Relaxed structures from a DFT study of the gas-phase reaction HfI4 + cyclo[OSiH2OSiH2OSiH2] → Hf(OSiH2OSiH2OSiH2I)I3; second reactant: a molecular model of a siloxane ring of three Si, surface modeled: silica

They can include metastable forms and fragments. Learned potentials proposed many of the starting structures.

A free molecule (6 H, 1 Hf, 4 I, 3 O and 3 Si atoms, singlet), relaxed in ωB97X-D3(BJ):
17
pbc="F F F"
Hf 1.974 -0.456 1.443
I -0.024 -1.934 2.487
I 4.313 -1.486 0.587
I 2.821 0.719 3.685
O 1.371 1.068 0.47
Si 0.761 2.017 -0.716
H 1.483 1.753 -1.979
H 0.87 3.431 -0.302
O -0.816 1.636 -0.938
Si -2.013 0.889 -0.123
H -1.807 1.031 1.334
H -3.306 1.444 -0.568
O -2.02 -0.71 -0.488
Si -1.347 -2.057 -1.056
H -1.599 -3.205 -0.17
H -1.761 -2.315 -2.45
I 1.099 -1.825 -1.216

The reactants' complex (6 H, 1 Hf, 4 I, 3 O and 3 Si atoms, singlet), relaxed in ωB97X-D3(BJ):
17
pbc="F F F"
Hf 1.235 -1.174 -1.989
I -0.308 -2.973 -0.696
I 0.01 0.346 -3.804
I 3.56 -0.068 -1.207
I 2.319 -2.952 -3.647
O -1.769 1.354 0.833
Si -1.62 0.628 2.299
H -2.645 -0.422 2.469
H -1.702 1.66 3.352
O -0.13 -0.061 2.286
Si 1.061 0.038 1.176
H 1.814 -1.22 1.185
H 1.87 1.246 1.407
O 0.33 0.207 -0.354
Si -1.141 1.015 -0.636
H -2.031 0.094 -1.355
H -0.853 2.283 -1.32
